Relaxed structures from a DFT study of a Si dangling bond (backed by three C) near the interface of SiO2 on the polar faces of 4H-SiC

They can include metastable forms and reference structures, such as a clean host or a free molecule. Learned potentials proposed many of the starting structures, and made any amorphous part.

A reaction's end (C91H10NO63Si120, net moment 1 μB), relaxed in r2SCAN:
285
Lattice="11.0972 0 0 -0.4268 11.089 0 -0.8096 0.6209 25.9901" pbc="T T T"
C 4.057 4.637 0.503
C 4.926 1.635 0.633
C 3.164 7.627 0.622
C 7.951 1.045 0.727
C 1.879 2.384 0.747
C 0.964 5.303 0.718
C 6.151 6.866 0.694
C 8.271 9.029 0.697
C 2.309 10.563 0.744
C 10.842 0.114 0.752
C 10.004 3.054 0.772
C 7.024 3.893 0.769
C 9.174 6.068 0.803
C 0.175 8.291 0.791
C 5.294 9.817 0.773
Si 3.619 2.898 1.226
Si 2.746 5.855 1.163
Si 6.586 2.178 1.34
Si 5.731 5.132 1.292
Si 7.846 7.323 1.347
Si 4.869 8.087 1.328
Si 1.886 8.821 1.333
Si 7.024 10.323 1.261
Si 1.451 0.664 1.369
Si 0.597 3.58 1.373
Si 8.728 4.32 1.38
Si -0.235 6.588 1.425
Si 9.976 9.501 1.371
Si 4.024 11.045 1.351
Si 9.624 1.368 1.484
C 2.738 5.845 3.117
C 1.456 0.67 3.249
C 6.58 2.154 3.225
C 3.607 2.9 3.153
C 5.716 5.114 3.189
C 7.863 7.321 3.227
C 4.865 8.074 3.209
C 1.892 8.808 3.221
C 7.021 10.314 3.181
C 4.022 11.039 3.229
C 9.589 1.391 3.318
C 0.606 3.611 3.251
C 8.722 4.358 3.252
C -0.235 6.574 3.277
C 9.988 9.524 3.25
Si 3.171 1.181 3.847
Si 5.296 3.389 3.834
Si 2.326 4.127 3.813
Si 7.424 5.596 3.848
Si 4.435 6.343 3.817
Si 1.483 7.074 3.842
Si 6.578 8.573 3.829
Si 6.157 0.431 3.852
Si 0.197 1.898 3.91
Si 8.284 2.634 3.88
Si 10.432 4.846 3.882
Si 9.569 7.806 3.88
Si 3.593 9.309 3.855
Si 0.606 10.029 3.871
Si 8.712 10.754 3.889
C 6.152 0.42 5.744
C 5.296 3.383 5.736
C 2.325 4.127 5.726
C 7.424 5.597 5.738
C 4.436 6.345 5.722
C 1.475 7.076 5.738
C 6.572 8.568 5.728
C 3.59 9.306 5.749
C 3.167 1.175 5.751
C 0.183 1.9 5.786
C 8.279 2.633 5.76
C 10.425 4.851 5.761
C 9.567 7.809 5.762
C 0.605 10.032 5.765
C 8.706 10.758 5.77
Si 1.464 0.672 6.396
Si 9.56 1.399 6.381
Si 6.568 2.14 6.373
Si 3.595 2.896 6.38
Si 0.621 3.632 6.377
Si 8.709 4.362 6.364
Si 5.711 5.113 6.357
Si 2.743 5.847 6.375
Si -0.235 6.58 6.366
Si 7.846 7.329 6.356
Si 4.866 8.07 6.364
Si 1.891 8.801 6.379
Si 9.992 9.535 6.389
Si 6.996 10.282 6.386
Si 4.019 11.028 6.382
C 8.708 4.36 8.24
C 5.703 5.114 8.243
C -0.236 6.586 8.245
C 7.838 7.336 8.232
C 1.459 0.675 8.287
C 9.556 1.4 8.255
C 6.56 2.131 8.258
C 3.592 2.892 8.282
C 0.621 3.633 8.258
C 2.735 5.847 8.276
C 4.863 8.069 8.261
C 1.887 8.802 8.271
C 9.988 9.542 8.273
C 6.991 10.285 8.278
C 4.013 11.025 8.281
Si 6.973 3.863 8.842
Si 9.135 6.113 8.823
Si 7.853 0.922 8.912
Si 4.859 1.656 8.937
Si 1.889 2.407 8.922
Si 10.014 3.116 8.856
Si 4.007 4.615 8.918
Si 1.029 5.35 8.911
Si 6.139 6.835 8.883
Si 3.164 7.57 8.911
Si 0.176 8.309 8.892
Si 8.272 9.052 8.893
Si 5.286 9.788 8.916
Si 2.31 10.528 8.911
Si -0.686 11.273 8.901
C 10.022 3.108 10.723
C 6.961 3.854 10.696
C 9.123 6.117 10.672
C 7.857 0.927 10.824
C 1.885 2.417 10.827
C 4.001 4.619 10.832
C 1.02 5.35 10.827
C 6.133 6.832 10.778
C 3.163 7.573 10.826
C 0.169 8.305 10.78
C 8.266 9.053 10.785
C 5.283 9.786 10.826
C 2.302 10.529 10.807
C -0.691 11.282 10.791
C 4.854 1.651 10.866
Si 8.703 4.36 11.136
Si 1.446 0.687 11.403
Si 5.743 5.093 11.394
Si -0.307 6.572 11.38
Si 7.851 7.304 11.379
Si 1.868 8.806 11.408
Si 9.983 9.551 11.379
Si 6.996 10.286 11.434
Si 9.568 1.438 11.458
Si 6.581 2.169 11.451
Si 3.577 2.905 11.5
Si 0.575 3.623 11.472
Si 2.726 5.853 11.461
Si 4.875 8.059 11.459
Si 3.998 11.001 11.479
C 8.711 4.35 12.866
C 1.458 0.686 13.268
C 5.776 5.077 13.267
C -0.343 6.554 13.273
C 7.843 7.279 13.268
C 1.843 8.797 13.306
C 9.982 9.582 13.256
C 6.993 10.283 13.328
C 9.563 1.463 13.435
C 6.595 2.169 13.376
C 0.545 3.63 13.432
C 2.726 5.881 13.415
C 4.886 8.047 13.414
C 3.997 10.972 13.415
C 3.557 2.926 13.476
Si 7.592 5.451 13.838
Si 1.337 7.088 13.842
Si 9.519 7.839 13.772
Si 8.325 2.88 13.921
Si 5.334 3.403 13.941
Si 10.174 4.801 13.91
Si 4.532 6.29 13.944
Si 0.58 10.071 13.853
Si 8.697 10.798 13.927
Si 6.15 0.431 13.972
Si 3.146 1.148 13.96
Si 0.201 1.878 13.993
Si 6.623 8.533 13.96
Si 3.537 9.202 14.037
Si 2.222 4.192 14.072
C 8.675 4.42 15.193
O 9.43 7.951 15.424
O 0.655 10.191 15.527
O 6.056 0.422 15.598
O 2.955 1.006 15.598
O 5.555 3.58 15.578
O 4.774 6.113 15.581
N 0.827 7.335 15.604
O 6.922 8.592 15.608
O 8.703 10.532 15.565
O 0.425 1.639 15.667
O 2.043 4.498 15.717
O 3.302 8.842 15.665
H -0.101 6.946 15.775
H 0.737 8.338 15.821
Si 8.422 9.027 16.121
Si 1.531 0.532 16.222
H 8.649 4.456 16.279
H 1.464 6.952 16.308
Si 5.262 4.861 16.509
Si 6.269 0.758 17.148
H 10.407 1.709 17.087
Si 2.535 5.023 17.172
O 2.662 6.665 17.245
Si 3.225 8.221 17.172
O 7.478 1.814 17.304
O 3.994 4.426 17.435
O 6.339 5.264 17.641
O 8.798 8.937 17.671
O 4.928 1.429 17.784
O 4.687 8.224 17.788
O 1.267 11.451 17.817
O 6.198 10.434 17.889
O 10.039 1.494 17.957
O 2.156 9.043 18.079
Si 8.638 2.144 18.382
O 1.593 4.53 18.381
O 8.787 3.763 18.515
O 9.039 6.466 18.671
Si 5.706 9.102 18.669
Si 8.477 7.971 18.925
Si 1.55 10.295 18.943
O 6.871 8.066 19.076
Si 4.631 2.202 19.183
Si 5.953 5.024 19.241
O 3.065 2.571 19.354
O 5.575 3.467 19.435
Si 8.773 5.068 19.472
Si 1.944 3.661 19.724
H 4.89 5.916 19.698
O 0.142 9.998 19.661
O 8.172 1.451 19.771
O 4.951 9.561 20.002
O 7.297 5.249 20.115
O 2.592 10.648 20.146
O 0.58 2.958 20.236
O 5.049 1.155 20.332
O 9.148 8.562 20.25
O 9.866 4.855 20.633
Si 4.13 10.756 20.692
Si -0.948 9.691 20.818
O 2.47 4.637 20.93
Si 8.687 1.155 21.271
Si -0.482 3.583 21.311
O 9.281 10.978 21.275
O 9.541 2.464 21.72
O 1.054 6.69 21.758
O -0.196 9.036 22.09
O 7.377 0.912 22.21
Si 1.66 5.249 22.206
O 4.551 10.644 22.247
O 0.426 4.208 22.519
Si 0.201 7.633 22.766
Si 5.643 11.53 23.081
O 9.96 6.801 23.193
O 2.528 5.532 23.536
O 5.222 1.588 23.805
O 8.827 4.464 24.085
O 1.141 7.904 24.057
O 4.101 3.707 24.214
O 2.627 1.579 24.348
O 9.75 2.034 24.308
O 5.082 5.995 24.309
O 3.932 8.185 24.264
O 6.667 8.262 24.268
O 2.372 10.112 24.32
O 8.711 10.373 24.324
O 6.171 10.678 24.331
O -0.005 11.255 24.318
Si 9.579 5.882 24.465
Si 3.684 5.181 24.621
Si 4.076 2.208 24.739
Si 5.317 7.52 24.819
Si 2.438 8.561 24.768
Si 7.319 9.674 24.84
Si 1.494 11.322 24.893
Si 9.627 11.631 24.881
Si 8.787 3.128 25.038
O 7.431 2.152 25.316
O -0.105 5.67 25.276
O 8.534 6.769 25.341
H 0.987 3.017 25.641
H 6.246 4.503 25.665
H -0.657 8.867 25.686
H 4.45 10.446 25.671

A reaction's end (C91H10NO63Si120, net moment 1 μB), relaxed in r2SCAN:
285
Lattice="11.0972 0 0 -0.4268 11.089 0 -0.8096 0.6209 25.9901" pbc="T T T"
C 4.065 4.641 0.501
C 4.938 1.64 0.643
C 3.171 7.635 0.619
C 7.963 1.051 0.736
C 0.975 5.312 0.727
C 6.16 6.872 0.696
C 8.277 9.038 0.699
C 10.853 0.122 0.765
C 1.889 2.394 0.759
C 10.014 3.063 0.786
C 7.037 3.901 0.777
C 9.187 6.079 0.815
C 0.185 8.301 0.801
C 5.306 9.826 0.784
C 2.32 10.572 0.758
Si 3.631 2.907 1.23
Si 2.758 5.863 1.165
Si 6.6 2.186 1.346
Si 5.742 5.14 1.29
Si 7.856 7.332 1.349
Si 4.88 8.095 1.328
Si 1.899 8.83 1.338
Si 7.036 10.332 1.27
Si 1.462 0.673 1.378
Si 0.608 3.59 1.382
Si 8.741 4.33 1.391
Si -0.221 6.597 1.434
Si 9.984 9.51 1.375
Si 4.037 11.053 1.361
Si 9.636 1.376 1.494
C 2.759 5.857 3.125
C 6.603 2.167 3.236
C 3.629 2.913 3.162
C 5.737 5.126 3.194
C 7.883 7.333 3.235
C 4.886 8.085 3.215
C 1.913 8.819 3.229
C 7.042 10.326 3.194
C 4.043 11.05 3.241
C 1.475 0.684 3.259
C 9.608 1.404 3.331
C 0.625 3.625 3.262
C 8.743 4.372 3.265
C -0.214 6.587 3.289
C 10.006 9.535 3.259
Si 5.319 3.402 3.842
Si 2.348 4.141 3.819
Si 4.459 6.354 3.824
Si 1.505 7.087 3.85
Si 6.601 8.585 3.838
Si 6.18 0.446 3.862
Si 3.193 1.193 3.854
Si 0.217 1.912 3.92
Si 8.307 2.65 3.893
Si 10.453 4.86 3.894
Si 7.446 5.609 3.858
Si 9.589 7.819 3.889
Si 3.616 9.321 3.862
Si 0.627 10.041 3.877
Si 8.734 10.768 3.9
C 5.327 3.4 5.746
C 2.353 4.144 5.734
C 4.47 6.359 5.733
C 1.504 7.091 5.749
C 6.605 8.583 5.741
C 6.185 0.44 5.759
C 3.196 1.191 5.757
C 0.212 1.918 5.796
C 8.31 2.654 5.777
C 10.454 4.87 5.775
C 7.455 5.614 5.754
C 9.597 7.827 5.775
C 3.622 9.321 5.757
C 0.633 10.047 5.772
C 8.737 10.778 5.783
Si 1.493 0.687 6.399
Si 9.593 1.421 6.395
Si 6.602 2.163 6.389
Si 3.626 2.913 6.382
Si 0.648 3.649 6.387
Si 8.742 4.383 6.386
Si 5.747 5.127 6.373
Si 2.776 5.864 6.38
Si -0.206 6.599 6.38
Si 7.881 7.345 6.374
Si 4.899 8.085 6.373
Si 1.922 8.818 6.386
Si 10.022 9.554 6.401
Si 7.029 10.298 6.399
Si 4.051 11.045 6.387
C 1.492 0.693 8.287
C 9.594 1.426 8.272
C 6.604 2.162 8.28
C 3.63 2.912 8.277
C 0.653 3.654 8.271
C 8.752 4.386 8.268
C 5.751 5.129 8.266
C 2.777 5.867 8.277
C -0.2 6.608 8.262
C 7.884 7.35 8.256
C 4.906 8.086 8.269
C 1.927 8.822 8.276
C 10.025 9.564 8.286
C 7.033 10.303 8.293
C 4.054 11.045 8.282
Si 7.894 0.941 8.925
Si 4.899 1.679 8.932
Si 1.928 2.424 8.911
Si 10.046 3.143 8.885
Si 7.033 3.89 8.883
Si 4.048 4.634 8.919
Si 1.074 5.375 8.913
Si 9.18 6.13 8.866
Si 6.183 6.856 8.901
Si 3.208 7.591 8.917
Si 0.217 8.335 8.898
Si 8.313 9.067 8.914
Si 5.326 9.807 8.925
Si 2.349 10.551 8.909
Si -0.651 11.296 8.914
C 9.192 6.141 10.733
C 7.9 0.944 10.832
C 4.898 1.681 10.849
C 1.932 2.433 10.803
C 10.064 3.138 10.765
C 7.045 3.889 10.758
C 4.05 4.639 10.825
C 1.079 5.378 10.82
C 6.186 6.855 10.796
C 3.214 7.599 10.826
C 0.221 8.345 10.782
C 8.312 9.063 10.813
C 5.328 9.808 10.832
C 2.347 10.561 10.795
C -0.657 11.31 10.81
Si 8.785 4.398 11.273
Si 1.49 0.711 11.398
Si 6.62 2.179 11.444
Si 0.653 3.645 11.444
Si 5.778 5.122 11.399
Si -0.208 6.621 11.396
Si 7.896 7.319 11.422
Si 1.925 8.841 11.413
Si 10.028 9.575 11.4
Si 9.597 1.458 11.483
Si 3.617 2.924 11.483
Si 2.782 5.882 11.47
Si 4.923 8.082 11.478
Si 7.039 10.302 11.452
Si 4.042 11.031 11.472
C 8.845 4.408 13.057
C 1.487 0.726 13.253
C 6.613 2.178 13.34
C 5.793 5.099 13.259
C -0.196 6.631 13.286
C 7.903 7.282 13.328
C 1.917 8.864 13.285
C 10.027 9.588 13.271
C 7.036 10.303 13.34
C 3.599 2.939 13.432
C 0.655 3.646 13.359
C 2.79 5.913 13.401
C 4.94 8.069 13.421
C 4.036 11.014 13.386
C 9.583 1.49 13.484
Si 0.632 10.106 13.85
Si 5.347 3.41 13.932
Si 10.45 4.896 13.855
Si 7.555 5.448 13.881
Si 1.476 7.181 13.926
Si 9.608 7.842 13.854
Si 6.176 0.449 13.958
Si 3.18 1.175 13.954
Si 0.244 1.923 14
Si 8.279 2.874 13.952
Si 2.298 4.214 14.047
Si 4.561 6.311 13.961
Si 6.67 8.555 13.983
Si 3.598 9.261 14.042
Si 8.741 10.803 13.956
C 7.91 4.197 15.302
H 10.346 4.913 15.336
O 9.537 7.97 15.49
O 0.659 10.272 15.503
O 6.06 0.456 15.57
O 2.976 1.053 15.585
O 5.424 3.531 15.569
O 4.751 6.075 15.593
O 6.983 8.584 15.617
O 3.421 8.987 15.644
O 8.742 10.531 15.585
O 0.465 1.716 15.662
O 2.023 4.479 15.665
N 1.285 7.538 15.666
H 0.733 8.392 15.753
Si 1.554 0.584 16.227
H 0.735 6.842 16.158
Si 8.476 9.025 16.154
H 7.958 4.232 16.38
Si 5.14 4.795 16.54
Si 2.898 8.096 16.989
Si 6.187 0.713 17.149
H 10.406 1.789 17.111
Si 2.431 4.942 17.185
O 7.426 1.737 17.335
O 3.883 4.286 17.424
O 2.612 6.51 17.415
O 4.86 1.438 17.749
O 6.21 5.182 17.683
O 8.762 8.948 17.714
O 4.369 8.202 17.757
O 6.016 10.358 17.841
O 1.242 11.471 17.817
O 10.005 1.513 17.946
O 1.892 8.984 17.951
O 1.463 4.332 18.329
Si 8.589 2.123 18.385
O 8.696 3.751 18.495
Si 5.485 8.991 18.565
O 8.931 6.46 18.708
O 6.718 7.982 18.904
Si 8.332 7.961 18.922
Si 1.441 10.225 18.884
Si 4.545 2.134 19.183
Si 5.843 4.96 19.288
O 2.978 2.467 19.401
O 5.467 3.404 19.502
Si 8.68 5.045 19.477
O 0.018 9.994 19.617
Si 1.843 3.558 19.715
H 4.787 5.856 19.749
O 8.152 1.43 19.778
O 4.905 9.443 20.001
O 7.207 5.19 20.136
O 2.522 10.508 20.086
O 4.983 1.034 20.272
O 0.486 2.878 20.281
O 8.954 8.592 20.267
O 9.79 4.816 20.625
Si 4.058 10.639 20.646
Si 10.046 9.67 20.787
O 2.378 4.577 20.891
Si 8.631 1.134 21.285
Si -0.564 3.556 21.33
O 9.238 10.973 21.313
O 9.444 2.459 21.771
O 1.045 6.667 21.753
O -0.253 8.995 22.029
O 7.302 0.873 22.191
Si 1.617 5.208 22.184
O 4.478 10.586 22.22
O 0.358 4.203 22.522
Si 0.194 7.629 22.739
Si 5.574 11.468 23.047
O 9.965 6.797 23.201
O 2.514 5.467 23.511
O 5.177 1.528 23.803
O 1.151 7.934 24.019
O 8.825 4.474 24.106
O 4.154 3.703 24.232
O 9.773 2.05 24.332
O 5.07 6.004 24.302
O 3.938 8.2 24.266
O 6.685 8.246 24.28
O 2.387 10.136 24.337
O 8.696 10.398 24.333
O 6.136 10.641 24.308
O -0.006 11.24 24.336
O 2.602 1.612 24.376
Si 9.592 5.886 24.474
Si 3.681 5.172 24.601
Si 4.075 2.203 24.744
Si 5.32 7.523 24.816
Si 2.441 8.577 24.755
Si 7.309 9.679 24.834
Si 1.494 11.336 24.905
Si 9.63 11.639 24.89
Si 8.794 3.135 25.049
O 7.439 2.153 25.324
O -0.089 5.677 25.286
O 8.557 6.78 25.358
H 0.997 3.027 25.654
H 6.26 4.51 25.672
H -0.644 8.874 25.695
H 4.466 10.46 25.682

A reaction's end (C91H10NO63Si120, net moment 1 μB), relaxed in r2SCAN:
285
Lattice="11.0972 0 0 -0.4268 11.089 0 -0.8096 0.6209 25.9901" pbc="T T T"
C 4.063 4.639 0.493
C 4.936 1.638 0.637
C 3.17 7.634 0.612
C 7.962 1.049 0.729
C 0.974 5.311 0.72
C 6.158 6.87 0.689
C 8.275 9.036 0.693
C 10.851 0.12 0.759
C 1.887 2.392 0.753
C 10.013 3.061 0.779
C 7.036 3.899 0.77
C 9.186 6.077 0.809
C 0.185 8.299 0.794
C 5.305 9.824 0.778
C 2.319 10.571 0.752
Si 3.63 2.905 1.224
Si 2.757 5.861 1.158
Si 6.599 2.184 1.339
Si 5.74 5.138 1.283
Si 7.854 7.33 1.343
Si 4.879 8.093 1.321
Si 1.898 8.828 1.332
Si 7.035 10.33 1.264
Si 1.461 0.672 1.372
Si 0.607 3.589 1.375
Si 8.74 4.328 1.385
Si -0.222 6.596 1.427
Si 9.983 9.509 1.369
Si 4.036 11.051 1.355
Si 9.635 1.375 1.488
C 2.759 5.856 3.118
C 6.602 2.165 3.229
C 3.628 2.911 3.155
C 5.737 5.124 3.188
C 7.882 7.332 3.228
C 4.886 8.083 3.209
C 1.913 8.818 3.222
C 7.041 10.325 3.187
C 4.043 11.049 3.235
C 1.475 0.682 3.253
C 9.608 1.402 3.324
C 0.625 3.623 3.255
C 8.742 4.371 3.259
C -0.214 6.585 3.282
C 10.005 9.534 3.252
Si 3.193 1.192 3.847
Si 5.319 3.401 3.836
Si 2.348 4.139 3.812
Si 4.459 6.353 3.817
Si 1.505 7.085 3.843
Si 6.6 8.584 3.831
Si 6.18 0.445 3.856
Si 0.217 1.91 3.913
Si 8.306 2.648 3.886
Si 10.452 4.859 3.887
Si 7.446 5.608 3.851
Si 9.589 7.818 3.883
Si 3.616 9.319 3.855
Si 0.626 10.039 3.87
Si 8.734 10.766 3.893
C 5.328 3.399 5.74
C 2.353 4.143 5.727
C 7.456 5.613 5.747
C 4.47 6.358 5.726
C 1.505 7.09 5.742
C 6.606 8.582 5.735
C 6.186 0.439 5.753
C 3.197 1.19 5.751
C 0.212 1.916 5.789
C 8.311 2.653 5.77
C 10.454 4.869 5.768
C 9.597 7.826 5.768
C 3.623 9.32 5.75
C 0.633 10.046 5.765
C 8.737 10.777 5.777
Si 1.493 0.685 6.391
Si 9.593 1.419 6.388
Si 6.602 2.162 6.383
Si 3.627 2.912 6.375
Si 0.649 3.648 6.38
Si 8.742 4.382 6.379
Si 5.747 5.126 6.367
Si 2.777 5.862 6.374
Si -0.206 6.598 6.372
Si 7.881 7.344 6.368
Si 4.9 8.084 6.367
Si 1.923 8.816 6.378
Si 10.022 9.553 6.393
Si 7.03 10.297 6.394
Si 4.052 11.044 6.381
C 1.493 0.691 8.278
C 9.594 1.425 8.266
C 6.606 2.161 8.274
C 3.633 2.911 8.271
C 0.654 3.653 8.263
C 8.752 4.386 8.261
C 5.752 5.129 8.26
C 2.779 5.866 8.271
C -0.199 6.608 8.254
C 7.885 7.349 8.25
C 4.907 8.085 8.264
C 1.929 8.822 8.268
C 10.025 9.563 8.278
C 7.034 10.302 8.287
C 4.055 11.044 8.276
Si 7.894 0.94 8.92
Si 4.902 1.678 8.927
Si 1.93 2.422 8.901
Si 10.047 3.142 8.878
Si 7.033 3.889 8.877
Si 4.051 4.633 8.914
Si 1.076 5.375 8.904
Si 9.181 6.13 8.859
Si 6.184 6.854 8.897
Si 3.209 7.59 8.911
Si 0.219 8.335 8.889
Si 8.314 9.066 8.909
Si 5.328 9.806 8.92
Si 2.351 10.55 8.901
Si -0.65 11.295 8.906
C 9.194 6.14 10.726
C 7.9 0.944 10.829
C 4.901 1.68 10.846
C 1.935 2.429 10.79
C 10.064 3.137 10.757
C 7.045 3.888 10.752
C 4.054 4.638 10.823
C 1.082 5.378 10.811
C 6.188 6.853 10.794
C 3.216 7.598 10.819
C 0.223 8.347 10.77
C 8.313 9.062 10.808
C 5.33 9.807 10.826
C 2.35 10.56 10.787
C -0.655 11.309 10.801
Si 8.786 4.398 11.264
Si 1.492 0.71 11.389
Si 6.622 2.181 11.445
Si 0.655 3.643 11.428
Si 5.783 5.12 11.402
Si -0.205 6.622 11.381
Si 7.898 7.316 11.42
Si 1.927 8.842 11.404
Si 10.029 9.574 11.393
Si 7.04 10.302 11.447
Si 9.6 1.457 11.476
Si 3.616 2.923 11.475
Si 2.784 5.881 11.463
Si 4.925 8.082 11.473
Si 4.044 11.03 11.466
C 8.841 4.405 13.046
C 1.489 0.724 13.244
C 6.618 2.186 13.348
C 0.667 3.637 13.34
C 5.801 5.095 13.269
C -0.187 6.644 13.271
C 7.907 7.275 13.328
C 1.921 8.866 13.276
C 10.029 9.587 13.263
C 7.038 10.302 13.336
C 3.595 2.937 13.421
C 2.792 5.911 13.393
C 4.942 8.068 13.417
C 4.039 11.015 13.381
C 9.587 1.488 13.474
Si 10.464 4.899 13.801
Si 9.61 7.843 13.849
Si 0.634 10.105 13.841
Si 3.18 1.174 13.946
Si 5.336 3.408 13.93
Si 7.564 5.435 13.897
Si 1.482 7.184 13.916
Si 8.743 10.802 13.949
Si 6.178 0.45 13.957
Si 0.246 1.919 13.99
Si 8.292 2.874 13.953
Si 2.297 4.214 14.04
Si 4.561 6.311 13.958
Si 6.673 8.552 13.978
Si 3.6 9.262 14.038
C 8.021 4.189 15.382
O 9.541 7.969 15.485
O 0.659 10.272 15.494
O 6.054 0.452 15.568
O 2.974 1.052 15.577
O 5.381 3.541 15.562
O 4.724 6.084 15.593
O 6.984 8.582 15.613
O 3.418 8.985 15.639
O 8.744 10.53 15.579
O 0.464 1.716 15.652
O 2.003 4.48 15.657
H 9.027 4.513 15.688
N 1.286 7.541 15.656
H 0.736 8.398 15.741
H 0.728 6.846 16.141
Si 8.477 9.024 16.149
Si 1.551 0.584 16.22
H 7.477 3.988 16.286
Si 5.099 4.8 16.539
Si 2.884 8.091 16.982
Si 6.171 0.706 17.148
H 10.39 1.782 17.094
Si 2.4 4.94 17.183
O 7.407 1.73 17.34
O 3.849 4.283 17.426
O 2.586 6.507 17.417
O 4.842 1.431 17.743
O 6.173 5.184 17.68
O 8.756 8.944 17.71
O 4.355 8.189 17.755
O 5.998 10.349 17.837
O 1.235 11.471 17.81
O 9.991 1.508 17.93
O 1.881 8.984 17.941
O 1.433 4.324 18.323
Si 8.58 2.119 18.381
O 8.686 3.744 18.495
Si 5.47 8.982 18.561
O 8.918 6.455 18.704
O 6.708 7.978 18.899
Si 8.322 7.957 18.918
Si 1.431 10.223 18.876
Si 4.526 2.128 19.178
Si 5.822 4.957 19.288
O 2.959 2.46 19.393
O 5.447 3.4 19.496
Si 8.664 5.039 19.472
O 0.006 9.994 19.608
Si 1.823 3.55 19.709
O 8.15 1.42 19.773
H 4.769 5.851 19.759
O 4.891 9.435 19.997
O 7.19 5.185 20.128
O 2.51 10.502 20.08
O 4.968 1.029 20.266
O 0.467 2.872 20.279
O 8.945 8.589 20.262
O 9.772 4.814 20.624
Si 4.046 10.633 20.641
Si 10.038 9.667 20.781
O 2.363 4.57 20.881
Si 8.624 1.129 21.282
Si -0.58 3.554 21.328
O 9.233 10.969 21.312
O 1.041 6.663 21.746
O 9.429 2.456 21.771
O -0.256 8.992 22.019
O 7.293 0.865 22.183
Si 1.609 5.202 22.177
O 4.468 10.581 22.215
O 0.346 4.202 22.517
Si 0.192 7.627 22.731
Si 5.566 11.462 23.04
O 9.962 6.797 23.196
O 2.51 5.459 23.502
O 5.173 1.523 23.798
O 1.15 7.933 24.011
O 8.823 4.473 24.1
O 4.155 3.7 24.225
O 9.774 2.049 24.327
O 5.066 6.002 24.293
O 3.937 8.199 24.259
O 6.684 8.242 24.274
O 2.386 10.136 24.33
O 8.692 10.399 24.326
O 6.131 10.635 24.301
O -0.008 11.237 24.33
O 2.598 1.612 24.371
Si 9.591 5.885 24.468
Si 3.678 5.169 24.593
Si 4.072 2.201 24.738
Si 2.44 8.576 24.748
Si 5.318 7.521 24.808
Si 7.307 9.676 24.828
Si 1.492 11.335 24.899
Si 9.628 11.637 24.884
Si 8.793 3.133 25.042
O 7.439 2.151 25.317
O -0.09 5.676 25.279
O 8.556 6.778 25.352
H 0.995 3.025 25.648
H 6.259 4.508 25.665
H -0.645 8.872 25.689
H 4.465 10.458 25.676
